Relaxed structures from a DFT study of Ru on W's site in free-standing monolayer 2H-WS2

They can include metastable forms and reference structures, such as a clean host or a free molecule. Learned potentials proposed many of the starting structures, and made any amorphous part.

A slab (RuS72W35, charge +2), relaxed in r2SCAN+rVV10:
108
Lattice="19.0199 0 0 -9.5099 16.4717 0 0 0 19" pbc="T T F"
S 3.165 1.827 7.939
S 6.341 1.833 7.935
S 9.511 1.832 7.934
S 12.68 1.833 7.935
S 15.855 1.827 7.939
S -1.584 4.584 7.934
S 1.584 4.584 7.934
S 4.758 4.574 7.935
S 7.926 4.576 7.935
S 11.094 4.575 7.935
S 14.262 4.574 7.935
S -3.172 7.319 7.936
S 0 7.324 7.935
S 3.173 7.32 7.936
S 6.343 7.319 7.934
S 9.51 7.319 7.934
S 12.678 7.319 7.934
S -4.756 10.063 7.935
S -1.585 10.065 7.936
S 1.586 10.065 7.936
S 4.757 10.064 7.936
S 7.927 10.064 7.935
S 11.093 10.063 7.934
S -6.331 12.807 7.932
S -3.166 12.809 7.934
S 0.001 12.812 7.936
S 3.167 12.809 7.935
S 6.331 12.807 7.933
S 9.509 12.817 7.938
S -4.747 15.551 7.933
S -1.583 15.559 7.936
S 1.585 15.559 7.937
S 4.747 15.551 7.933
S 0 1.819 7.966
S -7.935 15.562 7.965
S 7.934 15.563 7.967
Ru 0 0 9.501
W 6.341 0.004 9.5
W 9.51 0.004 9.5
W 12.68 0.004 9.5
W 4.754 2.744 9.5
W 7.926 2.746 9.499
W 11.095 2.746 9.5
W 14.266 2.744 9.501
W -1.582 2.762 9.501
W 1.582 2.762 9.501
W 0 5.496 9.501
W 3.175 5.488 9.5
W 6.342 5.49 9.499
W 9.51 5.49 9.499
W 12.678 5.49 9.5
W 15.845 5.488 9.5
W -1.586 8.235 9.5
W 1.586 8.235 9.5
W 4.759 8.233 9.5
W 7.926 8.234 9.499
W 11.094 8.234 9.499
W 14.261 8.233 9.499
W -3.171 10.979 9.499
W 0 10.981 9.5
W 3.171 10.98 9.5
W 6.344 10.978 9.5
W 9.51 10.982 9.499
W 12.676 10.977 9.499
W -7.908 13.72 9.499
W -4.75 13.723 9.499
W -1.584 13.727 9.5
W 1.585 13.727 9.5
W 4.75 13.723 9.5
W 7.908 13.72 9.501
W -6.326 16.459 9.5
W 6.326 16.46 9.501
S 0 1.819 11.036
S -7.934 15.561 11.035
S 7.935 15.562 11.036
S 3.166 1.827 11.062
S 6.341 1.833 11.064
S 9.51 1.833 11.065
S 12.679 1.833 11.065
S 15.854 1.827 11.063
S -1.584 4.585 11.068
S 1.584 4.584 11.067
S 4.758 4.574 11.065
S 7.926 4.576 11.064
S 11.094 4.576 11.064
S 14.262 4.574 11.065
S -3.173 7.32 11.064
S 0 7.325 11.065
S 3.173 7.32 11.064
S 6.343 7.319 11.064
S 9.51 7.319 11.064
S 12.677 7.319 11.065
S -4.757 10.063 11.063
S -1.586 10.065 11.063
S 1.586 10.065 11.064
S 4.757 10.063 11.064
S 7.927 10.063 11.064
S 11.093 10.063 11.064
S -6.331 12.807 11.065
S -3.166 12.809 11.064
S 0 12.812 11.064
S 3.167 12.809 11.065
S 6.331 12.807 11.067
S 9.51 12.816 11.062
S -4.746 15.55 11.067
S -1.583 15.559 11.063
S 1.584 15.559 11.064
S 4.747 15.551 11.068

A slab (RuS72W35), relaxed in r2SCAN+rVV10:
108
Lattice="19.0199 0 0 -9.5099 16.4717 0 0 0 19" pbc="T T F"
S 6.377 1.839 7.94
S 9.525 1.832 7.94
S 12.686 1.824 7.938
S 15.869 1.806 7.945
S 3.248 1.875 7.923
S -1.563 4.542 7.94
S 1.599 4.573 7.921
S 4.781 4.603 7.94
S 7.944 4.586 7.94
S 11.109 4.578 7.941
S 14.277 4.562 7.942
S -3.167 7.307 7.944
S -0.001 7.306 7.945
S 3.17 7.317 7.94
S 6.349 7.332 7.941
S 9.52 7.331 7.941
S 12.686 7.324 7.94
S -4.765 10.074 7.943
S -1.596 10.059 7.942
S 1.57 10.054 7.942
S 4.739 10.054 7.94
S 7.923 10.074 7.939
S 11.09 10.083 7.943
S -6.358 12.846 7.94
S -3.183 12.817 7.944
S -0.018 12.803 7.941
S 3.139 12.793 7.937
S 6.295 12.781 7.937
S 9.498 12.839 7.945
S 1.567 15.547 7.939
S 4.706 15.532 7.936
S 7.81 15.49 7.897
S -4.749 15.569 7.921
S -1.588 15.557 7.939
S 0.058 1.725 8.015
S -7.987 15.659 8.015
W 6.344 0 9.503
W 9.506 -0.001 9.504
W 3.25 0.089 9.501
W -1.551 2.716 9.5
W 11.109 2.745 9.503
W 14.276 2.727 9.502
W 1.702 2.769 9.501
W 4.803 2.772 9.503
W 7.951 2.755 9.503
W -3.155 5.468 9.502
W 0.014 5.467 9.503
W 3.173 5.493 9.504
W 6.362 5.507 9.504
W 9.525 5.499 9.503
W 12.692 5.49 9.503
W -4.755 8.236 9.503
W -1.587 8.227 9.504
W 1.583 8.226 9.505
W 4.753 8.232 9.505
W 7.933 8.247 9.504
W 11.101 8.246 9.503
W -6.351 11.004 9.502
W -3.179 10.983 9.504
W -0.014 10.972 9.505
W 3.152 10.968 9.505
W 6.323 10.964 9.503
W 9.5 11 9.502
W -4.768 13.749 9.502
W -1.594 13.729 9.504
W 1.566 13.716 9.504
W 4.715 13.703 9.503
W 7.861 13.717 9.501
W -7.933 13.77 9.5
Ru 9.26 16.328 9.499
W 6.3 16.42 9.501
W 3.147 16.465 9.502
S 0.058 1.724 10.985
S -7.989 15.66 10.984
S 6.376 1.838 11.066
S 9.526 1.832 11.067
S 12.687 1.824 11.067
S 15.869 1.805 11.056
S 3.247 1.874 11.08
S -1.563 4.54 11.064
S 1.599 4.571 11.084
S 4.781 4.601 11.067
S 7.945 4.586 11.067
S 11.109 4.578 11.065
S 14.278 4.561 11.062
S -3.168 7.306 11.063
S -0.001 7.304 11.063
S 3.17 7.316 11.069
S 6.35 7.332 11.067
S 9.52 7.331 11.065
S 12.685 7.323 11.065
S -4.766 10.075 11.063
S -1.597 10.059 11.067
S 1.57 10.054 11.068
S 4.74 10.055 11.069
S 7.924 10.075 11.067
S 11.09 10.084 11.062
S -6.36 12.847 11.063
S -3.185 12.818 11.062
S -0.018 12.804 11.068
S 3.14 12.794 11.071
S 6.296 12.782 11.068
S 9.498 12.84 11.057
S 1.568 15.548 11.068
S 4.708 15.533 11.067
S 7.811 15.491 11.103
S -4.751 15.57 11.083
S -1.588 15.558 11.068

A slab (RuS72W35, net moment 2 μB), relaxed in r2SCAN+rVV10:
108
Lattice="19.0199 0 0 -9.5099 16.4717 0 0 0 19" pbc="T T F"
S 3.19 1.836 7.936
S 6.35 1.832 7.937
S 9.51 1.832 7.937
S 12.671 1.832 7.937
S 15.831 1.836 7.936
S -1.58 4.568 7.928
S 1.581 4.568 7.928
S 4.76 4.582 7.938
S 7.927 4.58 7.937
S 11.094 4.58 7.937
S 14.261 4.582 7.938
S -3.169 7.316 7.938
S 0 7.314 7.94
S 3.169 7.316 7.938
S 6.342 7.326 7.937
S 9.51 7.327 7.938
S 12.679 7.326 7.937
S -4.751 10.064 7.937
S -1.583 10.06 7.937
S 1.584 10.06 7.937
S 4.752 10.064 7.937
S 7.926 10.074 7.938
S 11.094 10.074 7.938
S -6.326 12.81 7.935
S -3.161 12.805 7.937
S 0 12.806 7.937
S 3.162 12.806 7.937
S 6.326 12.81 7.935
S 9.51 12.831 7.944
S -4.732 15.548 7.928
S 4.733 15.548 7.928
S -7.892 15.559 7.95
S -1.579 15.555 7.936
S 1.58 15.555 7.936
S 0.001 1.739 8.005
S 7.894 15.559 7.95
W 3.229 0.015 9.5
W 9.51 0.001 9.5
W 15.792 0.015 9.5
W 7.93 2.749 9.5
W 11.091 2.749 9.5
W 1.621 2.757 9.5
W 4.767 2.75 9.5
W 14.253 2.75 9.5
W 17.4 2.757 9.5
W -3.164 5.485 9.5
W 0 5.479 9.5
W 3.165 5.485 9.5
W 6.343 5.497 9.5
W 9.51 5.496 9.5
W 12.677 5.497 9.5
W -4.754 8.234 9.5
W -1.585 8.231 9.5
W 1.586 8.231 9.5
W 4.755 8.234 9.5
W 7.926 8.243 9.5
W 11.095 8.243 9.5
W -6.336 10.981 9.5
W -3.165 10.976 9.5
W 0 10.976 9.5
W 3.166 10.976 9.5
W 6.336 10.982 9.5
W 9.51 10.994 9.5
W -7.896 13.731 9.5
W -4.741 13.723 9.5
W -1.58 13.724 9.5
W 1.581 13.724 9.5
W 4.742 13.723 9.5
W 7.897 13.731 9.5
Ru 9.511 16.329 9.5
W -3.16 16.469 9.5
W 3.161 16.469 9.5
S 0.001 1.739 10.995
S -7.893 15.559 11.05
S 7.894 15.559 11.049
S 3.19 1.836 11.064
S 6.35 1.832 11.063
S 9.51 1.832 11.063
S 12.671 1.832 11.063
S 15.831 1.836 11.064
S -1.58 4.568 11.072
S 1.581 4.568 11.072
S 4.76 4.582 11.062
S 7.927 4.58 11.063
S 11.094 4.58 11.063
S 14.261 4.582 11.062
S -3.169 7.316 11.062
S 0 7.314 11.06
S 3.169 7.316 11.062
S 6.342 7.326 11.063
S 9.51 7.327 11.062
S 12.679 7.326 11.063
S -4.751 10.064 11.063
S -1.583 10.06 11.063
S 1.584 10.06 11.063
S 4.752 10.064 11.063
S 7.926 10.074 11.062
S 11.094 10.074 11.062
S -6.326 12.81 11.065
S -3.161 12.806 11.063
S 0 12.806 11.063
S 3.162 12.806 11.063
S 6.327 12.81 11.065
S 9.51 12.831 11.056
S -4.732 15.548 11.072
S 4.733 15.548 11.072
S -1.579 15.555 11.064
S 1.58 15.555 11.064

A slab (RuS72W35), relaxed in r2SCAN+rVV10:
108
Lattice="19.0199 0 0 -9.5099 16.4717 0 0 0 19" pbc="T T F"
S 3.182 1.837 7.779
S 6.356 1.833 7.81
S 9.525 1.833 7.836
S -0.013 1.906 7.756
S -1.599 4.59 7.83
S 1.588 4.611 7.796
S 4.766 4.587 7.81
S 7.938 4.582 7.832
S 11.104 4.576 7.85
S -3.177 7.321 7.843
S -0.004 7.333 7.824
S 3.175 7.332 7.823
S 6.351 7.331 7.836
S 9.515 7.327 7.85
S -4.758 10.059 7.843
S -1.587 10.064 7.833
S 1.586 10.07 7.833
S 4.759 10.073 7.843
S -6.334 12.791 7.83
S -3.161 12.801 7.824
S 0.005 12.809 7.832
S 3.172 12.812 7.846
S -7.865 15.506 7.755
S -4.722 15.541 7.795
S -1.572 15.555 7.823
S 1.593 15.555 7.843
S 12.697 1.83 7.858
S 15.859 1.784 7.89
S 14.267 4.561 7.858
S 12.678 7.319 7.853
S 7.933 10.08 7.858
S 11.084 10.074 7.858
S 6.348 12.828 7.898
S 9.475 12.841 7.89
S 4.774 15.554 7.898
S 7.95 15.57 7.954
Ru 0.157 0.09 9.173
W 1.579 2.765 9.329
W -6.326 16.456 9.329
W 6.344 0.002 9.373
W 9.51 0 9.396
W 12.67 0 9.419
W 4.758 2.746 9.359
W 7.928 2.747 9.388
W 11.1 2.745 9.411
W 14.277 2.737 9.431
W -1.573 2.765 9.4
W -3.171 5.494 9.408
W 0.004 5.5 9.38
W 3.174 5.493 9.374
W 6.343 5.492 9.388
W 9.514 5.492 9.407
W 12.684 5.489 9.417
W -4.755 8.235 9.411
W -1.585 8.237 9.398
W 1.585 8.236 9.389
W 4.756 8.235 9.396
W 7.928 8.24 9.411
W 11.096 8.24 9.417
W -6.337 10.978 9.408
W -3.169 10.979 9.398
W -0.002 10.979 9.396
W 3.165 10.979 9.404
W 6.335 10.971 9.419
W 9.509 10.995 9.431
W -7.901 13.726 9.4
W -4.744 13.724 9.379
W -1.584 13.725 9.389
W 1.581 13.722 9.404
W 4.733 13.713 9.442
W 7.9 13.756 9.506
W 6.353 16.434 9.506
S 0.001 1.774 10.848
S -7.973 15.585 10.848
S 3.155 1.821 10.893
S 6.329 1.831 10.936
S 1.588 4.562 10.928
S 4.751 4.565 10.936
S 3.168 7.311 10.949
S -4.765 15.565 10.928
S -1.594 15.559 10.949
S 9.503 1.83 10.961
S 12.679 1.831 10.985
S 15.882 1.835 11.001
S -1.568 4.591 10.958
S 7.92 4.572 10.957
S 11.094 4.575 10.975
S 14.273 4.577 10.982
S -3.164 7.324 10.97
S 0.005 7.319 10.953
S 6.336 7.314 10.961
S 9.509 7.319 10.975
S 12.682 7.321 10.978
S -4.748 10.069 10.97
S -1.584 10.066 10.961
S 1.578 10.058 10.96
S 4.744 10.053 10.97
S 7.926 10.065 10.985
S 11.101 10.071 10.982
S -6.318 12.817 10.958
S -3.168 12.816 10.953
S -0.01 12.809 10.96
S 3.142 12.795 10.984
S 6.304 12.776 11.004
S 9.531 12.836 11.001
S 4.707 15.542 11.003
S 1.569 15.553 10.969
S 7.675 15.412 11.245

A slab (RuS72W35, charge +1, net moment 1 μB), relaxed in r2SCAN+rVV10:
108
Lattice="19.0199 0 0 -9.5099 16.4717 0 0 0 19" pbc="T T F"
S 3.203 1.849 7.932
S 6.358 1.836 7.935
S 9.518 1.832 7.936
S 12.683 1.828 7.937
S 15.862 1.816 7.943
S -1.574 4.562 7.937
S 1.59 4.582 7.926
S 4.769 4.587 7.935
S 7.935 4.581 7.936
S 11.102 4.577 7.937
S 14.27 4.568 7.939
S -3.17 7.313 7.939
S -0.001 7.316 7.938
S 3.172 7.319 7.936
S 6.346 7.325 7.936
S 9.515 7.325 7.937
S 12.682 7.321 7.936
S -4.761 10.069 7.938
S -1.591 10.062 7.937
S 1.578 10.06 7.937
S 4.748 10.059 7.937
S 7.925 10.069 7.936
S 11.091 10.073 7.938
S -6.345 12.827 7.936
S -3.174 12.812 7.938
S -0.008 12.808 7.937
S 3.153 12.801 7.935
S 6.313 12.794 7.936
S 9.504 12.828 7.942
S 4.727 15.542 7.936
S 7.868 15.524 7.932
S -4.747 15.557 7.925
S -1.585 15.558 7.936
S 1.576 15.553 7.937
S 0.027 1.776 7.987
S -7.959 15.607 7.987
W 3.221 0.034 9.5
W 6.343 0.003 9.5
W 9.508 0.002 9.501
W 12.668 -0.001 9.502
W -1.567 2.739 9.501
W 11.102 2.746 9.501
W 14.271 2.736 9.501
W 1.641 2.772 9.5
W 4.778 2.758 9.5
W 7.937 2.751 9.5
W -3.165 5.479 9.501
W 0.006 5.483 9.5
W 3.175 5.491 9.5
W 6.351 5.498 9.5
W 9.517 5.494 9.5
W 12.685 5.49 9.5
W -1.587 8.232 9.5
W 1.585 8.231 9.5
W 4.756 8.233 9.5
W 7.929 8.24 9.5
W 11.098 8.24 9.5
W 14.263 8.234 9.5
W -6.347 10.991 9.5
W -3.174 10.981 9.5
W -0.007 10.977 9.5
W 3.162 10.974 9.501
W 6.334 10.97 9.501
W 9.505 10.99 9.501
W -7.92 13.744 9.501
W -4.758 13.735 9.5
W -1.589 13.728 9.5
W 1.575 13.722 9.501
W 4.732 13.713 9.502
W 7.885 13.719 9.501
W 6.314 16.44 9.502
Ru 9.378 16.396 9.501
S 0.027 1.776 11.015
S -7.958 15.607 11.015
S 3.204 1.849 11.068
S 6.358 1.836 11.064
S 9.517 1.833 11.064
S 12.683 1.829 11.066
S 15.862 1.817 11.06
S -1.574 4.563 11.065
S 1.591 4.582 11.075
S 4.769 4.587 11.064
S 7.935 4.581 11.064
S 11.101 4.577 11.064
S 14.27 4.569 11.063
S -3.17 7.314 11.062
S -0.001 7.316 11.062
S 3.172 7.319 11.064
S 6.346 7.325 11.064
S 9.515 7.325 11.063
S 12.681 7.321 11.064
S -4.761 10.069 11.062
S -1.591 10.062 11.064
S 1.578 10.059 11.064
S 4.748 10.058 11.065
S 7.926 10.068 11.065
S 11.092 10.073 11.062
S -6.345 12.826 11.064
S -3.174 12.812 11.062
S -0.009 12.808 11.064
S 3.153 12.801 11.067
S 6.313 12.793 11.067
S 9.505 12.827 11.059
S 4.727 15.542 11.068
S 7.869 15.523 11.071
S -4.746 15.557 11.075
S -1.586 15.558 11.064
S 1.575 15.553 11.065

A slab (RuS72W35, charge +1, net moment 1 μB), relaxed in r2SCAN+rVV10:
108
Lattice="19.0199 0 0 -9.5099 16.4717 0 0 0 19" pbc="T T F"
S 3.156 1.817 7.942
S 6.335 1.829 7.936
S 9.5 1.833 7.936
S 12.66 1.836 7.935
S 15.815 1.85 7.932
S -1.592 4.582 7.926
S 1.572 4.563 7.936
S 4.748 4.568 7.938
S 7.917 4.577 7.937
S 11.083 4.581 7.936
S 14.249 4.588 7.936
S -3.174 7.319 7.936
S -0.001 7.316 7.938
S 3.168 7.314 7.938
S 6.336 7.321 7.936
S 9.503 7.325 7.937
S 12.672 7.326 7.936
S -4.75 10.059 7.936
S -1.58 10.06 7.937
S 1.589 10.062 7.936
S 4.759 10.069 7.938
S 7.926 10.073 7.937
S 11.093 10.069 7.935
S -6.316 12.794 7.934
S -3.155 12.801 7.934
S 0.006 12.808 7.936
S 3.172 12.812 7.937
S 6.343 12.827 7.935
S 9.513 12.828 7.941
S -7.871 15.524 7.931
S -4.729 15.542 7.934
S -1.578 15.554 7.936
S 1.583 15.559 7.936
S 4.745 15.558 7.925
S -0.029 1.776 7.986
S 7.957 15.607 7.986
W 6.35 -0.001 9.5
W 9.51 0.002 9.5
W 12.675 0.003 9.5
W 15.797 0.035 9.5
W 1.565 2.74 9.5
W 4.747 2.736 9.5
W 7.916 2.746 9.5
W 11.08 2.751 9.5
W 14.24 2.759 9.5
W 17.377 2.772 9.5
W -0.008 5.483 9.5
W 3.163 5.479 9.5
W 6.333 5.49 9.5
W 9.5 5.495 9.5
W 12.667 5.498 9.5
W 15.843 5.491 9.5
W -1.587 8.231 9.5
W 1.585 8.232 9.5
W 4.755 8.235 9.5
W 7.92 8.24 9.5
W 11.088 8.241 9.5
W 14.262 8.233 9.5
W -6.336 10.971 9.5
W -3.164 10.974 9.5
W 0.005 10.977 9.5
W 3.173 10.981 9.5
W 6.345 10.991 9.5
W 9.513 10.991 9.5
W -7.887 13.719 9.5
W -4.734 13.713 9.5
W -1.577 13.722 9.5
W 1.587 13.728 9.5
W 4.757 13.735 9.499
W 7.919 13.744 9.5
Ru -9.38 16.396 9.5
W -6.317 16.44 9.5
S -0.029 1.776 11.014
S 7.957 15.607 11.014
S 3.156 1.817 11.059
S 6.335 1.829 11.065
S 9.5 1.833 11.064
S 12.66 1.836 11.064
S 15.815 1.849 11.068
S -1.592 4.582 11.075
S 1.572 4.563 11.065
S 4.748 4.569 11.062
S 7.917 4.577 11.063
S 11.083 4.581 11.064
S 14.249 4.588 11.065
S -3.174 7.319 11.064
S -0.001 7.316 11.062
S 3.168 7.314 11.062
S 6.336 7.321 11.064
S 9.503 7.325 11.063
S 12.672 7.326 11.064
S -4.75 10.059 11.064
S -1.58 10.06 11.064
S 1.589 10.063 11.063
S 4.759 10.069 11.061
S 7.926 10.074 11.062
S 11.092 10.069 11.064
S -6.316 12.794 11.066
S -3.155 12.801 11.066
S 0.007 12.808 11.063
S 3.173 12.812 11.061
S 6.343 12.827 11.064
S 9.513 12.828 11.058
S -7.871 15.524 11.069
S -4.729 15.542 11.066
S -1.578 15.554 11.064
S 1.584 15.558 11.064
S 4.745 15.557 11.074

A slab (RuS72W35, charge +2), relaxed in HSE06:
108
Lattice="18.9535 0 0 -9.4768 16.4142 0 0 0 19" pbc="T T F"
S 3.152 1.82 7.944
S 6.317 1.826 7.94
S 9.476 1.826 7.94
S 12.636 1.826 7.94
S 15.801 1.821 7.943
S -1.579 4.569 7.938
S 1.577 4.569 7.939
S 4.739 4.558 7.941
S 7.897 4.56 7.94
S 11.055 4.56 7.94
S 14.213 4.558 7.94
S -3.162 7.295 7.941
S -0.001 7.3 7.94
S 3.16 7.295 7.942
S 6.319 7.294 7.94
S 9.476 7.294 7.94
S 12.633 7.294 7.94
S -4.74 10.029 7.941
S -1.58 10.03 7.941
S 1.58 10.031 7.941
S 4.739 10.03 7.941
S 7.899 10.03 7.939
S 11.053 10.03 7.939
S -6.308 12.763 7.937
S -3.154 12.764 7.939
S 0 12.767 7.94
S 3.155 12.765 7.939
S 6.31 12.765 7.937
S 9.477 12.774 7.942
S -4.73 15.496 7.938
S -1.578 15.504 7.941
S 1.579 15.504 7.941
S 4.731 15.497 7.938
S 0 1.809 7.971
S -7.909 15.509 7.97
S 7.913 15.512 7.971
Ru 0.002 0 9.5
W 6.318 0.003 9.5
W 9.477 0.004 9.5
W 12.636 0.004 9.5
W 4.735 2.734 9.501
W 7.897 2.736 9.5
W 11.056 2.737 9.5
W 14.218 2.734 9.5
W -1.573 2.751 9.501
W 1.572 2.751 9.501
W -0.001 5.477 9.501
W 3.161 5.47 9.501
W 6.318 5.471 9.5
W 9.476 5.471 9.5
W 12.634 5.47 9.5
W 15.791 5.469 9.5
W -1.581 8.207 9.5
W 1.58 8.207 9.5
W 4.741 8.206 9.5
W 7.898 8.207 9.499
W 11.054 8.207 9.499
W 14.211 8.205 9.5
W -3.16 10.941 9.5
W 0 10.943 9.5
W 3.16 10.942 9.5
W 6.321 10.942 9.499
W 9.476 10.946 9.499
W 12.632 10.94 9.499
W -7.88 13.676 9.499
W -4.733 13.675 9.499
W -1.579 13.679 9.5
W 1.579 13.68 9.5
W 4.734 13.677 9.499
W 7.882 13.678 9.499
W -6.307 16.4 9.5
W 6.309 16.401 9.499
S 0 1.808 11.03
S -7.909 15.509 11.03
S 7.912 15.511 11.028
S 3.152 1.819 11.057
S 6.317 1.825 11.06
S 9.477 1.826 11.06
S 12.636 1.826 11.06
S 15.801 1.82 11.057
S -1.579 4.569 11.063
S 1.577 4.569 11.062
S 4.739 4.558 11.06
S 7.897 4.56 11.06
S 11.055 4.56 11.059
S 14.213 4.558 11.06
S -3.162 7.295 11.059
S -0.001 7.3 11.061
S 3.161 7.296 11.059
S 6.319 7.294 11.06
S 9.476 7.294 11.059
S 12.633 7.294 11.06
S -4.74 10.029 11.058
S -1.58 10.031 11.059
S 1.58 10.031 11.059
S 4.74 10.03 11.059
S 7.899 10.031 11.059
S 11.053 10.03 11.059
S -6.308 12.762 11.062
S -3.154 12.764 11.06
S 0.001 12.767 11.059
S 3.156 12.765 11.06
S 6.31 12.764 11.061
S 9.477 12.774 11.056
S -4.73 15.495 11.062
S -1.578 15.504 11.059
S 1.579 15.504 11.058
S 4.732 15.497 11.061

A slab (RuS72W35, net moment 2 μB), relaxed in HSE06:
108
Lattice="18.9535 0 0 -9.4768 16.4142 0 0 0 19" pbc="T T F"
S 3.181 1.83 7.94
S 6.329 1.826 7.941
S 9.477 1.826 7.942
S 12.625 1.826 7.942
S 15.773 1.83 7.94
S -1.576 4.55 7.934
S 1.576 4.55 7.933
S 4.743 4.566 7.942
S 7.9 4.565 7.942
S 11.054 4.565 7.942
S 14.21 4.566 7.943
S -3.158 7.29 7.943
S 0 7.287 7.944
S 3.158 7.29 7.942
S 6.32 7.301 7.942
S 9.477 7.303 7.943
S 12.634 7.301 7.942
S -4.735 10.029 7.942
S -1.577 10.024 7.942
S 1.578 10.024 7.942
S 4.735 10.029 7.942
S 7.899 10.041 7.943
S 11.055 10.041 7.943
S -6.303 12.766 7.94
S -3.149 12.761 7.941
S 0 12.761 7.942
S 3.15 12.761 7.941
S 6.303 12.765 7.94
S 9.477 12.79 7.949
S -4.713 15.494 7.932
S -1.573 15.5 7.941
S 1.573 15.5 7.941
S 4.713 15.494 7.933
S 0 1.723 8.012
S -7.866 15.508 7.957
S 7.866 15.508 7.958
W 3.219 0.015 9.499
W 9.477 0 9.501
W 15.735 0.015 9.5
W 1.614 2.743 9.499
W 4.752 2.742 9.5
W 7.902 2.74 9.5
W 11.052 2.74 9.501
W 14.202 2.742 9.5
W 17.339 2.743 9.5
W -3.154 5.466 9.5
W 0 5.458 9.5
W 3.154 5.466 9.5
W 6.321 5.478 9.5
W 9.477 5.478 9.5
W 12.632 5.478 9.5
W -4.737 8.206 9.5
W -1.579 8.202 9.5
W 1.58 8.202 9.5
W 4.737 8.206 9.5
W 7.898 8.216 9.5
W 11.056 8.216 9.5
W -6.313 10.944 9.5
W -3.154 10.938 9.5
W 0 10.937 9.501
W 3.154 10.938 9.5
W 6.314 10.944 9.5
W 9.477 10.958 9.5
W -7.867 13.687 9.499
W -4.724 13.675 9.5
W -1.574 13.676 9.501
W 1.575 13.676 9.501
W 4.724 13.675 9.5
W 7.867 13.687 9.5
Ru 9.477 16.268 9.499
W -3.147 16.412 9.5
W 3.147 16.412 9.5
S 0 1.723 10.987
S -7.866 15.509 11.041
S 7.867 15.509 11.041
S 3.18 1.83 11.059
S 6.329 1.826 11.059
S 9.477 1.826 11.059
S 12.625 1.826 11.059
S 15.773 1.83 11.059
S -1.575 4.55 11.066
S 1.576 4.55 11.066
S 4.743 4.566 11.057
S 7.899 4.565 11.058
S 11.054 4.565 11.059
S 14.211 4.566 11.058
S -3.158 7.29 11.058
S 0 7.287 11.056
S 3.158 7.29 11.058
S 6.32 7.301 11.058
S 9.477 7.303 11.058
S 12.634 7.301 11.059
S -4.735 10.029 11.058
S -1.577 10.024 11.059
S 1.578 10.024 11.059
S 4.735 10.029 11.058
S 7.899 10.041 11.057
S 11.055 10.041 11.057
S -6.303 12.766 11.06
S -3.15 12.761 11.059
S 0 12.761 11.06
S 3.15 12.761 11.059
S 6.304 12.766 11.06
S 9.477 12.791 11.051
S -4.713 15.494 11.067
S -1.573 15.5 11.06
S 1.573 15.5 11.06
S 4.713 15.494 11.068

A slab (RuS72W35), relaxed in HSE06:
108
Lattice="18.9535 0 0 -9.4768 16.4142 0 0 0 19" pbc="T T F"
S 3.178 1.829 7.942
S 6.328 1.827 7.941
S 9.477 1.827 7.941
S 12.626 1.827 7.941
S 15.775 1.829 7.941
S -1.575 4.553 7.932
S 1.575 4.552 7.933
S 4.742 4.566 7.942
S 7.899 4.565 7.942
S 11.054 4.565 7.942
S 14.211 4.566 7.942
S -3.158 7.291 7.942
S 0 7.288 7.944
S 3.158 7.291 7.942
S 6.319 7.301 7.942
S 9.477 7.303 7.942
S 12.634 7.301 7.941
S -4.735 10.029 7.942
S -1.577 10.025 7.941
S 1.578 10.025 7.941
S 4.735 10.029 7.942
S 7.898 10.041 7.943
S 11.055 10.04 7.943
S -6.303 12.765 7.94
S -3.15 12.761 7.941
S 0 12.762 7.941
S 3.15 12.761 7.941
S 6.304 12.766 7.94
S 9.477 12.788 7.949
S -4.714 15.494 7.933
S -1.573 15.501 7.94
S 1.573 15.501 7.94
S 4.714 15.494 7.933
S 0 1.719 8.018
S -7.865 15.506 7.956
S 7.866 15.507 7.956
W 3.216 0.013 9.5
W 6.329 -0.002 9.5
W 9.477 0.001 9.5
W 12.625 -0.002 9.5
W 15.737 0.013 9.5
W 1.614 2.747 9.5
W 4.751 2.742 9.5
W 7.902 2.74 9.5
W 11.052 2.74 9.5
W 14.202 2.742 9.5
W 17.34 2.748 9.5
W -3.154 5.467 9.5
W 0 5.46 9.5
W 3.154 5.467 9.5
W 6.321 5.478 9.5
W 9.477 5.478 9.5
W 12.633 5.478 9.5
W -4.737 8.206 9.5
W -1.58 8.203 9.5
W 1.58 8.203 9.5
W 4.737 8.206 9.5
W 7.898 8.215 9.5
W 11.056 8.215 9.5
W -6.313 10.944 9.5
W -3.154 10.938 9.5
W 0 10.938 9.5
W 3.154 10.939 9.5
W 6.314 10.944 9.5
W 9.477 10.957 9.5
W -7.869 13.685 9.5
W -4.725 13.675 9.5
W -1.575 13.676 9.5
W 1.575 13.676 9.5
W 4.724 13.675 9.5
W 7.869 13.686 9.5
Ru 9.478 16.259 9.501
S 0 1.719 10.983
S -7.865 15.506 11.045
S 7.865 15.507 11.044
S 3.179 1.829 11.059
S 6.328 1.827 11.059
S 9.477 1.827 11.058
S 12.626 1.827 11.058
S 15.774 1.829 11.059
S -1.575 4.553 11.068
S 1.575 4.553 11.068
S 4.743 4.566 11.058
S 7.899 4.565 11.058
S 11.054 4.565 11.058
S 14.211 4.567 11.057
S -3.158 7.291 11.058
S 0 7.288 11.056
S 3.158 7.291 11.058
S 6.32 7.301 11.058
S 9.477 7.303 11.058
S 12.634 7.301 11.058
S -4.735 10.029 11.058
S -1.577 10.025 11.059
S 1.578 10.025 11.059
S 4.735 10.029 11.058
S 7.898 10.04 11.057
S 11.055 10.04 11.057
S -6.303 12.765 11.06
S -3.15 12.761 11.059
S 0 12.762 11.059
S 3.15 12.761 11.059
S 6.304 12.766 11.06
S 9.477 12.788 11.052
S -4.714 15.494 11.067
S -1.573 15.501 11.059
S 1.573 15.501 11.059
S 4.714 15.494 11.067
